Relaxed surfaces of BNi8Pt8 (I4/mmm)

Miller indices refer to the conventional cell with roughly a = 5.5 Å, c = 14.5 Å. A slab's termination, or an adsorbate's site, needn't be the most stable one. Unless it was free, the lattice is the bulk crystal's, which may come from another functional.

A (102) slab (4 B, 32 Ni and 32 Pt atoms, net moment 34.9 μB), relaxed in r2SCAN with the first 34 atoms held:
68
Lattice="5.4506 0 0 0 18.2308 0 0 0 21.9717" pbc="T T F"
Pt 2.725 17.592 9.294
Ni 1.317 1.809 9.364
Ni 4.133 1.809 9.364
Pt 0 4.1 9.429
Pt 2.725 4.075 9.411
Ni 1.363 6.34 9.401
Ni 4.088 6.34 9.401
Pt 0 8.605 9.39
Pt 2.725 8.58 9.372
Ni 1.408 10.871 9.437
Ni 4.043 10.871 9.437
Pt 2.725 13.191 9.411
Ni 1.363 15.455 9.401
Ni 4.088 15.455 9.401
Pt 0 17.72 9.39
Pt 0 13.319 9.507
B 2.725 0.967 10.493
Pt 0 6.847 11.479
Ni 1.408 9.295 11.549
Ni 4.043 9.295 11.549
Ni 1.317 0.126 11.621
Ni 4.133 0.126 11.621
Pt 0 2.446 11.596
Ni 1.363 4.71 11.585
Ni 4.088 4.71 11.585
Pt 2.725 6.975 11.574
Pt 0 11.561 11.596
Pt 2.725 11.586 11.614
Ni 1.363 13.826 11.585
Ni 4.088 13.826 11.585
Pt 0 16.066 11.556
Pt 2.725 16.09 11.574
Pt 2.725 2.574 11.691
B 0 8.453 12.677
Pt 0 10.096 7.067
Pt 0 1.157 7.243
Pt 2.725 1.198 7.247
Ni 1.423 7.927 7.242
Ni 4.028 7.927 7.242
Pt 2.725 10.263 7.244
Ni 1.437 12.569 7.246
Ni 4.014 12.569 7.246
Ni 1.348 17.102 7.187
Ni 4.102 17.102 7.187
Ni 1.352 3.401 7.278
Ni 4.099 3.401 7.278
Pt 0 5.747 7.283
Pt 2.725 5.702 7.278
Pt 0 14.899 7.273
Pt 2.725 14.891 7.279
B 0 11.691 8.248
Pt 0 5.225 13.709
Pt 2.725 5.28 13.705
Ni 1.426 7.604 13.735
Ni 4.025 7.604 13.735
Pt 2.725 9.903 13.738
Ni 1.451 12.27 13.74
Ni 4 12.27 13.74
Pt 0 14.379 13.698
Ni 1.143 16.773 13.688
Ni 4.307 16.773 13.688
Pt 0 0.855 13.754
Ni 1.398 3.032 13.812
Ni 4.052 3.032 13.812
Pt 2.725 14.617 13.838
Pt 2.725 0.564 13.854
Pt 0 10.066 13.874
B 2.725 16.688 14.55

A (102) slab (4 B, 32 Ni and 32 Pt atoms, net moment 34.7 μB), relaxed in r2SCAN with the first 34 atoms held:
68
Lattice="5.4506 0 0 0 18.2308 0 0 0 21.9717" pbc="T T F"
Pt 0 10.096 5.817
Ni 1.348 17.102 5.937
Ni 4.102 17.102 5.937
Pt 0 1.157 5.993
Pt 2.725 1.198 5.997
Ni 1.352 3.401 6.028
Ni 4.099 3.401 6.028
Pt 0 5.747 6.033
Pt 2.725 5.702 6.028
Ni 1.423 7.927 5.992
Ni 4.028 7.927 5.992
Pt 2.725 10.263 5.994
Ni 1.437 12.569 5.996
Ni 4.014 12.569 5.996
Pt 0 14.899 6.023
Pt 2.725 14.891 6.029
B 0 11.691 6.998
Pt 2.725 17.592 8.044
Ni 1.317 1.809 8.114
Ni 4.133 1.809 8.114
Pt 0 8.605 8.14
Pt 2.725 8.58 8.122
Pt 0 17.72 8.14
Pt 0 4.1 8.179
Pt 2.725 4.075 8.161
Ni 1.363 6.34 8.151
Ni 4.088 6.34 8.151
Ni 1.408 10.871 8.187
Ni 4.043 10.871 8.187
Pt 2.725 13.191 8.161
Ni 1.363 15.455 8.151
Ni 4.088 15.455 8.151
Pt 0 13.319 8.257
B 2.725 0.967 9.243
Pt 0 6.954 10.248
Pt 0 16.044 10.21
Ni 1.3 0.158 10.337
Ni 4.151 0.158 10.337
Pt 0 2.455 10.304
Ni 1.346 4.742 10.324
Ni 4.104 4.742 10.324
Pt 2.725 7.023 10.274
Ni 1.392 9.315 10.307
Ni 4.059 9.315 10.307
Pt 0 11.574 10.321
Pt 2.725 16.142 10.277
Pt 2.725 11.618 10.355
Ni 1.417 13.858 10.379
Ni 4.034 13.858 10.379
Pt 2.725 2.571 10.472
B 0 8.568 11.561
Pt 0 5.286 12.443
Pt 2.725 5.314 12.424
Pt 0 14.44 12.434
Ni 1.141 16.811 12.366
Ni 4.31 16.811 12.366
Pt 0 0.896 12.482
Ni 1.451 7.634 12.468
Ni 4 7.634 12.468
Pt 2.725 9.952 12.486
Ni 1.465 12.339 12.485
Ni 3.986 12.339 12.485
Pt 2.725 0.599 12.591
Ni 1.373 3.082 12.553
Ni 4.077 3.082 12.553
Pt 2.725 14.692 12.589
Pt 0 10.205 12.685
B 2.725 16.765 13.254

A (102) slab (4 B, 32 Ni and 32 Pt atoms, net moment 34.6 μB), relaxed in r2SCAN with the first 34 atoms held:
68
Lattice="5.4506 0 0 0 18.2308 0 0 0 21.9717" pbc="T T F"
B 2.725 16.688 6.171
Pt 0 10.066 6.848
Pt 2.725 0.564 6.868
Ni 1.398 3.032 6.909
Ni 4.052 3.032 6.909
Pt 2.725 14.617 6.883
Pt 0 0.855 6.968
Pt 0 5.225 7.013
Pt 2.725 5.28 7.016
Ni 1.426 7.604 6.987
Ni 4.025 7.604 6.987
Pt 2.725 9.903 6.984
Ni 1.451 12.27 6.981
Ni 4 12.27 6.981
Pt 0 14.379 7.024
Ni 1.143 16.773 7.034
Ni 4.307 16.773 7.034
B 0 8.453 8.044
Pt 2.725 2.574 9.03
Ni 1.317 0.126 9.1
Ni 4.133 0.126 9.1
Pt 0 2.446 9.126
Ni 1.363 4.71 9.137
Ni 4.088 4.71 9.137
Pt 2.725 6.975 9.147
Pt 0 11.561 9.126
Pt 2.725 11.586 9.108
Ni 1.363 13.826 9.137
Ni 4.088 13.826 9.137
Pt 2.725 16.09 9.147
Pt 0 6.847 9.243
Ni 1.408 9.295 9.173
Ni 4.043 9.295 9.173
Pt 0 16.066 9.165
B 2.725 0.932 10.209
Pt 0 13.206 11.225
Ni 1.319 1.781 11.319
Ni 4.132 1.781 11.319
Pt 2.725 4.033 11.279
Pt 0 4.077 11.255
Ni 1.396 6.32 11.345
Ni 4.055 6.32 11.345
Pt 0 8.609 11.31
Pt 2.725 8.564 11.33
Ni 1.391 10.853 11.293
Ni 4.06 10.853 11.293
Pt 2.725 13.14 11.258
Ni 1.344 15.414 11.311
Ni 4.107 15.414 11.311
Pt 0 17.714 11.286
Pt 2.725 17.558 11.43
B 0 11.612 12.538
Pt 0 1.117 13.449
Ni 1.35 3.357 13.411
Ni 4.101 3.357 13.411
Pt 0 5.695 13.428
Pt 0 14.842 13.433
Pt 2.725 14.851 13.411
Pt 2.725 1.159 13.451
Pt 2.725 5.638 13.45
Ni 1.431 7.873 13.463
Ni 4.02 7.873 13.463
Pt 2.725 10.216 13.476
Ni 1.457 12.534 13.46
Ni 3.993 12.534 13.46
Ni 1.328 17.057 13.511
Ni 4.122 17.057 13.511
Pt 0 10.012 13.694

A (102) slab with H2O added as an adsorbate (4 B, 2 H, 32 Ni, 1 O and 32 Pt atoms, net moment 36.2 μB), relaxed in r2SCAN with the first 34 atoms held:
71
Lattice="5.4506 0 0 0 18.2308 0 0 0 21.9717" pbc="T T F"
Pt 0 10.096 5.817
Ni 1.348 17.102 5.937
Ni 4.102 17.102 5.937
Pt 0 1.157 5.993
Pt 2.725 1.198 5.997
Ni 1.352 3.401 6.028
Ni 4.099 3.401 6.028
Pt 0 5.747 6.033
Pt 2.725 5.702 6.028
Ni 1.423 7.927 5.992
Ni 4.028 7.927 5.992
Pt 2.725 10.263 5.994
Ni 1.437 12.569 5.996
Ni 4.014 12.569 5.996
Pt 0 14.899 6.023
Pt 2.725 14.891 6.029
B 0 11.691 6.998
Pt 2.725 17.592 8.044
Ni 1.317 1.809 8.114
Ni 4.133 1.809 8.114
Pt 0 8.605 8.14
Pt 2.725 8.58 8.122
Pt 0 17.72 8.14
Pt 0 4.1 8.179
Pt 2.725 4.075 8.161
Ni 1.363 6.34 8.151
Ni 4.088 6.34 8.151
Ni 1.408 10.871 8.187
Ni 4.043 10.871 8.187
Pt 2.725 13.191 8.161
Ni 1.363 15.455 8.151
Ni 4.088 15.455 8.151
Pt 0 13.319 8.257
B 2.725 0.967 9.243
Pt 0 6.952 10.232
Pt 5.449 2.457 10.303
Ni 1.335 4.751 10.336
Ni 4.116 4.751 10.335
Pt 2.725 7.019 10.269
Ni 1.396 9.305 10.304
Ni 4.056 9.306 10.304
Pt 0.001 11.548 10.327
Pt 2.726 11.585 10.349
Pt 0.005 16.081 10.291
Pt 2.722 16.051 10.279
Ni 1.3 0.157 10.38
Ni 4.145 0.163 10.361
Pt 2.722 2.6 10.44
Ni 1.392 13.819 10.365
Ni 4.062 13.821 10.36
B 0.001 8.545 11.537
B 2.714 17.643 11.586
Pt 2.727 5.351 12.432
Pt 0.003 14.404 12.445
Pt 5.443 0.891 12.532
Ni 1.307 3.174 12.526
Ni 4.145 3.174 12.523
Pt 0.002 5.372 12.462
Ni 1.458 7.65 12.485
Ni 3.994 7.648 12.484
Pt 2.729 9.939 12.499
Ni 1.435 12.253 12.489
Ni 4.025 12.251 12.491
Pt 2.737 14.45 12.489
Ni 4.208 16.758 12.463
Pt 0.004 10.122 12.72
Ni 1.262 16.741 12.68
Pt 2.728 1.014 12.751
O 1.401 16.752 14.738
H 1.88 17.581 14.9
H 2.018 16.041 14.96

A (102) slab with NH3 added as an adsorbate (4 B, 3 H, 1 N, 32 Ni and 32 Pt atoms, net moment 36 μB), relaxed in r2SCAN with the first 34 atoms held:
72
Lattice="5.4506 0 0 0 18.2308 0 0 0 21.9717" pbc="T T F"
Pt 0 10.096 5.817
Ni 1.348 17.102 5.937
Ni 4.102 17.102 5.937
Pt 0 1.157 5.993
Pt 2.725 1.198 5.997
Ni 1.352 3.401 6.028
Ni 4.099 3.401 6.028
Pt 0 5.747 6.033
Pt 2.725 5.702 6.028
Ni 1.423 7.927 5.992
Ni 4.028 7.927 5.992
Pt 2.725 10.263 5.994
Ni 1.437 12.569 5.996
Ni 4.014 12.569 5.996
Pt 0 14.899 6.023
Pt 2.725 14.891 6.029
B 0 11.691 6.998
Pt 2.725 17.592 8.044
Ni 1.317 1.809 8.114
Ni 4.133 1.809 8.114
Pt 0 8.605 8.14
Pt 2.725 8.58 8.122
Pt 0 17.72 8.14
Pt 0 4.1 8.179
Pt 2.725 4.075 8.161
Ni 1.363 6.34 8.151
Ni 4.088 6.34 8.151
Ni 1.408 10.871 8.187
Ni 4.043 10.871 8.187
Pt 2.725 13.191 8.161
Ni 1.363 15.455 8.151
Ni 4.088 15.455 8.151
Pt 0 13.319 8.257
B 2.725 0.967 9.243
Pt 0 6.953 10.232
Pt 0.001 2.456 10.301
Ni 1.334 4.752 10.336
Ni 4.116 4.752 10.336
Pt 2.725 7.02 10.269
Ni 1.394 9.306 10.304
Ni 4.054 9.306 10.305
Pt 5.449 11.549 10.325
Pt 2.724 11.584 10.348
Pt 2.732 16.054 10.283
Pt 5.447 16.076 10.283
Ni 1.305 0.161 10.36
Ni 4.151 0.154 10.381
Pt 2.728 2.6 10.44
Ni 1.391 13.822 10.36
Ni 4.057 13.819 10.365
B 5.45 8.546 11.538
B 2.736 17.644 11.592
Pt 2.723 5.354 12.432
Pt 5.445 14.406 12.443
Pt 0.008 0.898 12.529
Ni 1.303 3.18 12.52
Ni 4.144 3.179 12.523
Pt 5.448 5.378 12.463
Ni 1.456 7.652 12.485
Ni 3.992 7.654 12.485
Pt 2.72 9.94 12.5
Ni 1.422 12.254 12.49
Ni 4.014 12.256 12.488
Pt 2.711 14.45 12.488
Ni 1.236 16.762 12.452
Pt 2.722 1.022 12.748
Pt 5.444 10.125 12.719
Ni 4.175 16.745 12.709
N 4.146 16.73 14.718
H 4.05 15.782 15.069
H 5.003 17.13 15.087
H 3.368 17.29 15.051

A (102) slab with NH3 added as an adsorbate (4 B, 3 H, 1 N, 32 Ni and 32 Pt atoms, net moment 36.5 μB), relaxed in r2SCAN with the first 34 atoms held:
72
Lattice="5.4506 0 0 0 18.2308 0 0 0 21.9717" pbc="T T F"
Pt 0 10.096 5.817
Ni 1.348 17.102 5.937
Ni 4.102 17.102 5.937
Pt 0 1.157 5.993
Pt 2.725 1.198 5.997
Ni 1.352 3.401 6.028
Ni 4.099 3.401 6.028
Pt 0 5.747 6.033
Pt 2.725 5.702 6.028
Ni 1.423 7.927 5.992
Ni 4.028 7.927 5.992
Pt 2.725 10.263 5.994
Ni 1.437 12.569 5.996
Ni 4.014 12.569 5.996
Pt 0 14.899 6.023
Pt 2.725 14.891 6.029
B 0 11.691 6.998
Pt 2.725 17.592 8.044
Ni 1.317 1.809 8.114
Ni 4.133 1.809 8.114
Pt 0 8.605 8.14
Pt 2.725 8.58 8.122
Pt 0 17.72 8.14
Pt 0 4.1 8.179
Pt 2.725 4.075 8.161
Ni 1.363 6.34 8.151
Ni 4.088 6.34 8.151
Ni 1.408 10.871 8.187
Ni 4.043 10.871 8.187
Pt 2.725 13.191 8.161
Ni 1.363 15.455 8.151
Ni 4.088 15.455 8.151
Pt 0 13.319 8.257
B 2.725 0.967 9.243
Pt 0 16.042 10.213
Ni 1.301 0.147 10.344
Ni 4.15 0.146 10.344
Pt 0 2.443 10.308
Ni 1.343 4.739 10.324
Ni 4.107 4.739 10.324
Pt 0 6.952 10.252
Pt 2.725 7.018 10.276
Ni 1.39 9.31 10.31
Ni 4.061 9.31 10.309
Pt 0 11.574 10.324
Pt 2.725 16.135 10.273
Pt 2.725 11.613 10.358
Ni 1.409 13.853 10.376
Ni 4.041 13.853 10.375
Pt 2.725 2.574 10.462
B 0 8.562 11.57
Pt 0 5.267 12.445
Pt 2.725 5.293 12.428
Pt 0 14.456 12.449
Ni 1.186 16.798 12.376
Ni 4.261 16.797 12.374
Pt 5.45 0.86 12.502
Ni 1.376 3.057 12.548
Ni 4.074 3.057 12.548
Ni 1.456 7.619 12.47
Ni 3.994 7.619 12.47
Pt 2.726 9.945 12.489
Ni 1.464 12.341 12.483
Ni 3.987 12.34 12.483
Pt 2.726 0.605 12.584
Pt 2.726 14.666 12.576
Pt 0.001 10.202 12.687
B 2.722 16.794 13.495
N 2.72 16.74 15.088
H 2.195 15.925 15.403
H 3.676 16.669 15.43
H 2.296 17.59 15.458

A (102) slab (4 B, 32 Ni and 32 Pt atoms, net moment 35.9 μB), relaxed in r2SCAN with the first 34 atoms held:
68
Lattice="5.4506 0 0 0 18.2308 0 0 0 21.9717" pbc="T T F"
Pt 0 10.096 5.817
Ni 1.348 17.102 5.937
Ni 4.102 17.102 5.937
Pt 0 1.157 5.993
Pt 2.725 1.198 5.997
Ni 1.352 3.401 6.028
Ni 4.099 3.401 6.028
Pt 0 5.747 6.033
Pt 2.725 5.702 6.028
Ni 1.423 7.927 5.992
Ni 4.028 7.927 5.992
Pt 2.725 10.263 5.994
Ni 1.437 12.569 5.996
Ni 4.014 12.569 5.996
Pt 0 14.899 6.023
Pt 2.725 14.891 6.029
B 0 11.691 6.998
Pt 2.725 17.592 8.044
Ni 1.317 1.809 8.114
Ni 4.133 1.809 8.114
Pt 0 8.605 8.14
Pt 2.725 8.58 8.122
Pt 0 17.72 8.14
Pt 0 4.1 8.179
Pt 2.725 4.075 8.161
Ni 1.363 6.34 8.151
Ni 4.088 6.34 8.151
Ni 1.408 10.871 8.187
Ni 4.043 10.871 8.187
Pt 2.725 13.191 8.161
Ni 1.363 15.455 8.151
Ni 4.088 15.455 8.151
Pt 0 13.319 8.257
B 2.725 0.967 9.243
Pt 0 6.951 10.233
Pt 0 2.452 10.312
Ni 1.336 4.747 10.337
Ni 4.115 4.747 10.337
Pt 2.725 7.018 10.269
Ni 1.396 9.306 10.304
Ni 4.055 9.306 10.304
Pt 0 11.553 10.328
Pt 2.725 16.043 10.258
Pt 0 16.077 10.269
Ni 1.3 0.161 10.358
Ni 4.149 0.161 10.359
Pt 2.725 11.587 10.35
Ni 1.391 13.819 10.375
Ni 4.059 13.819 10.375
Pt 2.726 2.594 10.45
B 0 8.546 11.538
B 2.724 17.638 11.574
Pt 2.726 5.349 12.433
Pt 0.001 0.861 12.533
Ni 1.309 3.164 12.532
Ni 4.143 3.165 12.532
Pt 0.001 5.365 12.461
Ni 1.46 7.65 12.482
Ni 3.991 7.651 12.482
Pt 2.725 9.948 12.498
Ni 1.433 12.269 12.495
Ni 4.017 12.27 12.495
Pt 0 14.431 12.456
Pt 2.725 14.489 12.498
Ni 1.252 16.755 12.497
Ni 4.197 16.756 12.496
Pt 0 10.133 12.711
Pt 2.727 0.996 12.757
